Relaxed structures from a DFT study of Al(CH3)3Cl adsorbed on Al/Ni-terminated NiAl(110)

They can include metastable forms and reference structures, such as a clean host or a free molecule. Learned potentials proposed many of the starting structures, and made any amorphous part.

A slab (Al33C3ClH9Ni32), relaxed in rev-vdW-DF2 with the first 32 atoms held:
78
Lattice="9.9787 0 0 -3.3262 9.408 0 0 0 25" pbc="T T F"
Ni 0 0 6
Al 2.495 0 6
Ni 4.989 0 6
Al 7.484 0 6
Al -0.832 2.352 6
Ni 1.663 2.352 6
Al 4.158 2.352 6
Ni 6.652 2.352 6
Ni -1.663 4.704 6
Al 0.832 4.704 6
Ni 3.326 4.704 6
Al 5.821 4.704 6
Al -2.495 7.056 6
Ni 0 7.056 6
Al 2.495 7.056 6
Ni 4.989 7.056 6
Al 0.832 1.176 8.037
Ni 3.326 1.176 8.037
Al 5.821 1.176 8.037
Ni 8.316 1.176 8.037
Ni 0 3.528 8.037
Al 2.495 3.528 8.037
Ni 4.989 3.528 8.037
Al 7.484 3.528 8.037
Al -0.832 5.88 8.037
Ni 1.663 5.88 8.037
Al 4.158 5.88 8.037
Ni 6.653 5.88 8.037
Ni -1.663 8.232 8.037
Al 0.832 8.232 8.037
Ni 3.326 8.232 8.037
Al 5.821 8.232 8.037
Ni 6.646 2.346 10.034
Al 4.154 2.357 10.04
Ni -1.66 4.715 10.026
Ni 3.329 4.707 10.022
Ni 0.003 7.055 10.018
Al 2.492 7.056 10.046
Ni 4.985 7.053 10.021
Al 7.477 7.059 10.04
Ni 1.664 9.403 10.016
Ni 0.01 0.021 10.079
Al 2.493 0 10.063
Al 7.486 0 10.056
Ni 1.649 2.336 10.075
Al 9.142 2.354 10.071
Al 0.834 4.704 10.052
Al 5.821 4.705 10.05
Ni 3.334 1.201 11.954
Ni 8.287 1.184 11.99
Ni 4.983 3.528 11.97
Ni -0.009 3.553 11.976
Ni 1.661 5.896 11.968
Ni 6.65 5.889 11.97
Ni -1.684 8.216 11.955
Ni 3.306 8.224 11.965
Al 2.501 3.553 12.146
Al 7.465 3.551 12.124
Al 5.798 8.217 12.141
Al 5.794 1.171 12.154
Al -0.837 5.901 12.159
Al 4.155 5.881 12.165
Al 0.816 8.242 12.157
Al 0.822 1.186 12.366
H 7.972 1.317 14.121
H -0.238 3.958 14.294
Cl 1.099 0.998 14.649
C 7.762 1.302 15.221
H 6.827 1.869 15.375
C -0.32 4.004 15.404
H 7.58 0.251 15.496
H -1.162 4.681 15.633
H 0.605 4.478 15.77
Al -0.608 2.146 16.044
C -0.001 1.579 17.827
H -0.013 0.484 17.942
H 1.02 1.928 18.047
H -0.659 1.993 18.61

A slab (Al33C3ClH9Ni32), relaxed in rev-vdW-DF2 with the first 32 atoms held:
78
Lattice="9.9787 0 0 -3.3262 9.408 0 0 0 25" pbc="T T F"
Ni 0 0 6
Al 2.495 0 6
Ni 4.989 0 6
Al 7.484 0 6
Al -0.832 2.352 6
Ni 1.663 2.352 6
Al 4.158 2.352 6
Ni 6.652 2.352 6
Ni -1.663 4.704 6
Al 0.832 4.704 6
Ni 3.326 4.704 6
Al 5.821 4.704 6
Al -2.495 7.056 6
Ni 0 7.056 6
Al 2.495 7.056 6
Ni 4.989 7.056 6
Al 0.832 1.176 8.037
Ni 3.326 1.176 8.037
Al 5.821 1.176 8.037
Ni 8.316 1.176 8.037
Ni 0 3.528 8.037
Al 2.495 3.528 8.037
Ni 4.989 3.528 8.037
Al 7.484 3.528 8.037
Al -0.832 5.88 8.037
Ni 1.663 5.88 8.037
Al 4.158 5.88 8.037
Ni 6.653 5.88 8.037
Ni -1.663 8.232 8.037
Al 0.832 8.232 8.037
Ni 3.326 8.232 8.037
Al 5.821 8.232 8.037
Al -0.829 2.352 10.041
Ni 1.669 2.358 10.046
Ni -1.651 4.711 10.013
Al 0.84 4.7 10.049
Ni 3.323 4.699 10.041
Al 5.837 4.717 10.025
Ni -0.001 7.047 10.016
Al 2.495 7.053 10.042
Ni 4.993 7.054 10.022
Ni -3.325 9.403 10.021
Al -0.839 9.39 10.027
Ni 5.002 0.014 10.078
Al 4.16 2.349 10.082
Ni 6.639 2.332 10.083
Al -2.493 7.055 10.056
Al 4.16 9.405 10.059
Ni 3.275 1.109 11.927
Ni 5.036 3.601 11.923
Ni 8.333 1.178 11.958
Ni 0.026 3.523 11.957
Ni 1.676 5.862 11.96
Ni 6.662 5.879 11.977
Ni -1.66 8.223 11.977
Ni 3.33 8.211 11.961
Al 7.531 3.545 12.118
Al 0.83 8.188 12.131
Al 0.821 1.16 12.153
Al -0.819 5.872 12.164
Al 4.169 5.892 12.156
Al 5.822 8.23 12.165
Al 2.525 3.512 12.287
Al 5.84 1.151 12.364
H 5.417 2.663 14.24
C 5.406 1.567 14.379
H 4.422 1.087 14.484
Cl 2.504 3.4 14.825
H 6.19 1.182 15.044
H 5.63 4.89 15.511
Al 4.32 2.734 16.053
C 5.438 4.298 16.421
H 3.127 0.589 16.842
H 6.416 4.009 16.839
H 4.956 4.967 17.151
C 3.729 1.374 17.326
H 4.584 0.884 17.817
H 3.109 1.82 18.119

A slab (Al33C3ClH9Ni32), relaxed in rev-vdW-DF2 with the first 32 atoms held:
78
Lattice="9.9787 0 0 -3.3262 9.408 0 0 0 25" pbc="T T F"
Ni 0 0 6
Al 2.495 0 6
Ni 4.989 0 6
Al 7.484 0 6
Al -0.832 2.352 6
Ni 1.663 2.352 6
Al 4.158 2.352 6
Ni 6.652 2.352 6
Ni -1.663 4.704 6
Al 0.832 4.704 6
Ni 3.326 4.704 6
Al 5.821 4.704 6
Al -2.495 7.056 6
Ni 0 7.056 6
Al 2.495 7.056 6
Ni 4.989 7.056 6
Al 0.832 1.176 8.037
Ni 3.326 1.176 8.037
Al 5.821 1.176 8.037
Ni 8.316 1.176 8.037
Ni 0 3.528 8.037
Al 2.495 3.528 8.037
Ni 4.989 3.528 8.037
Al 7.484 3.528 8.037
Al -0.832 5.88 8.037
Ni 1.663 5.88 8.037
Al 4.158 5.88 8.037
Ni 6.653 5.88 8.037
Ni -1.663 8.232 8.037
Al 0.832 8.232 8.037
Ni 3.326 8.232 8.037
Al 5.821 8.232 8.037
Al 2.489 0.001 10.04
Ni 4.994 0.005 10.011
Al 9.146 2.345 10.044
Ni 6.658 2.355 10.023
Al 5.817 4.71 10.044
Ni 8.304 4.7 10.019
Ni -0.002 7.056 10.042
Ni 4.985 7.058 10.029
Ni 6.648 9.402 10.021
Al 7.483 0.004 10.05
Ni 1.674 2.373 10.079
Al 4.159 2.357 10.062
Al 0.828 4.708 10.067
Ni 3.316 4.692 10.07
Al 2.494 7.057 10.052
Al 7.481 7.054 10.05
Ni 3.308 1.163 11.948
Ni 8.305 1.179 11.975
Ni -0.027 3.513 11.952
Ni 5 3.557 11.959
Ni 1.651 5.912 11.978
Ni 6.644 5.882 11.972
Ni -1.668 8.23 11.966
Ni 3.323 8.248 11.967
Al 0.81 1.158 12.147
Al 0.827 8.265 12.139
Al 5.809 1.188 12.155
Al 7.476 3.53 12.169
Al -0.857 5.874 12.157
Al 4.161 5.902 12.162
Al 5.818 8.236 12.168
Al 2.487 3.54 12.35
H 1.146 6.104 14.1
Cl 2.525 3.218 14.633
H 3.93 6.851 14.776
H -0.114 5.385 15.164
C 0.782 6.028 15.156
H 4.88 5.468 15.391
H 0.5 7.044 15.476
C 4.062 6.166 15.636
Al 2.366 5.234 16.081
H 4.419 6.792 16.472
H 1.25 3.68 17.83
C 2.134 4.336 17.815
H 3.009 3.723 18.083
H 2.002 5.078 18.621

A slab (Al33C3ClH9Ni32), relaxed in rev-vdW-DF2 with the first 32 atoms held:
78
Lattice="9.9787 0 0 -3.3262 9.408 0 0 0 25" pbc="T T F"
Ni 0 0 6
Al 2.495 0 6
Ni 4.989 0 6
Al 7.484 0 6
Al -0.832 2.352 6
Ni 1.663 2.352 6
Al 4.158 2.352 6
Ni 6.652 2.352 6
Ni -1.663 4.704 6
Al 0.832 4.704 6
Ni 3.326 4.704 6
Al 5.821 4.704 6
Al -2.495 7.056 6
Ni 0 7.056 6
Al 2.495 7.056 6
Ni 4.989 7.056 6
Al 0.832 1.176 8.037
Ni 3.326 1.176 8.037
Al 5.821 1.176 8.037
Ni 8.316 1.176 8.037
Ni 0 3.528 8.037
Al 2.495 3.528 8.037
Ni 4.989 3.528 8.037
Al 7.484 3.528 8.037
Al -0.832 5.88 8.037
Ni 1.663 5.88 8.037
Al 4.158 5.88 8.037
Ni 6.653 5.88 8.037
Ni -1.663 8.232 8.037
Al 0.832 8.232 8.037
Ni 3.326 8.232 8.037
Al 5.821 8.232 8.037
Al 2.502 0.003 10.043
Al 7.488 0.001 10.044
Ni 9.975 0.006 10.014
Ni 1.664 2.349 10.016
Ni 6.651 2.349 10.013
Al 9.143 2.348 10.039
Al 4.159 2.354 10.046
Ni 3.333 4.7 10.015
Al 5.818 4.697 10.038
Al 2.495 7.061 10.046
Ni 4.986 7.056 10.014
Ni -1.649 4.724 10.079
Al 0.833 4.701 10.063
Ni -0.008 7.043 10.117
Al 7.483 7.056 10.066
Ni 1.659 9.4 10.052
Ni -0.007 3.486 11.95
Ni 1.683 5.899 11.946
Ni 6.614 5.853 11.947
Ni -1.644 8.265 11.943
Ni 3.33 1.189 11.959
Ni 8.324 1.167 11.969
Ni 4.981 3.531 11.97
Ni 3.343 8.242 11.955
Al 5.834 1.193 12.14
Al 7.469 3.503 12.132
Al 5.835 8.225 12.147
Al 0.839 1.17 12.16
Al 2.486 3.535 12.151
Al 4.15 5.884 12.158
Al 0.854 8.259 12.286
Al -0.85 5.843 12.376
C -0.848 5.983 14.454
H -1.297 6.989 14.494
H 0.233 5.878 14.63
Cl 1.156 8.562 14.858
H -1.452 5.222 14.962
H -2.154 8.908 15.964
Al -0.149 7.309 16.236
H 1.773 5.682 16.786
C -1.707 8.348 16.802
H -2.493 7.705 17.229
C 0.969 6.168 17.361
H -1.433 9.084 17.575
H 0.378 5.375 17.846
H 1.448 6.753 18.163

A slab (Al33C3ClH9Ni32), relaxed in rev-vdW-DF2 with the first 32 atoms held:
78
Lattice="9.9787 0 0 -3.3262 9.408 0 0 0 25" pbc="T T F"
Ni 0 0 6
Al 2.495 0 6
Ni 4.989 0 6
Al 7.484 0 6
Al -0.832 2.352 6
Ni 1.663 2.352 6
Al 4.158 2.352 6
Ni 6.652 2.352 6
Ni -1.663 4.704 6
Al 0.832 4.704 6
Ni 3.326 4.704 6
Al 5.821 4.704 6
Al -2.495 7.056 6
Ni 0 7.056 6
Al 2.495 7.056 6
Ni 4.989 7.056 6
Al 0.832 1.176 8.037
Ni 3.326 1.176 8.037
Al 5.821 1.176 8.037
Ni 8.316 1.176 8.037
Ni 0 3.528 8.037
Al 2.495 3.528 8.037
Ni 4.989 3.528 8.037
Al 7.484 3.528 8.037
Al -0.832 5.88 8.037
Ni 1.663 5.88 8.037
Al 4.158 5.88 8.037
Ni 6.653 5.88 8.037
Ni -1.663 8.232 8.037
Al 0.832 8.232 8.037
Ni 3.326 8.232 8.037
Al 5.821 8.232 8.037
Al 7.501 0.016 10.032
Ni 1.654 2.325 10.012
Al 4.158 2.343 10.044
Ni 6.655 2.353 10.03
Ni -1.656 4.699 10.03
Al 5.835 4.704 10.048
Ni -3.317 9.4 10.025
Al -0.825 9.392 10.046
Ni 1.676 9.405 10.019
Al -0.83 2.349 10.054
Al 0.843 4.697 10.08
Ni 3.343 4.718 10.085
Ni 0.017 7.04 10.052
Al 2.501 7.042 10.084
Al -2.484 7.052 10.05
Ni 4.989 7.06 10.058
Ni 3.381 8.312 11.931
Ni 3.326 1.152 11.967
Ni 8.326 1.179 11.98
Ni -0.011 3.485 11.992
Ni 5 3.519 11.951
Ni 1.646 5.856 12.039
Ni 6.679 5.876 11.977
Ni -1.65 8.216 11.98
Al 2.492 3.464 12.089
Al 0.835 8.25 12.118
Al 0.836 1.15 12.169
Al 5.823 1.185 12.169
Al 7.482 3.522 12.179
Al -0.83 5.861 12.166
Al 4.23 5.861 12.211
Al 5.851 8.235 12.169
Cl 2.907 6.093 14.17
H 0.351 3.662 14.637
H 3.251 2.109 14.831
H 4.605 3.23 15.098
C 3.67 2.842 15.54
C 0.506 4.112 15.637
H -0.021 5.082 15.649
Al 2.43 4.298 16.068
H 3.961 2.279 16.446
H -0.01 3.457 16.361
H 4.063 5.771 17.444
C 2.996 5.504 17.517
H 2.418 6.441 17.541
H 2.857 5.018 18.498
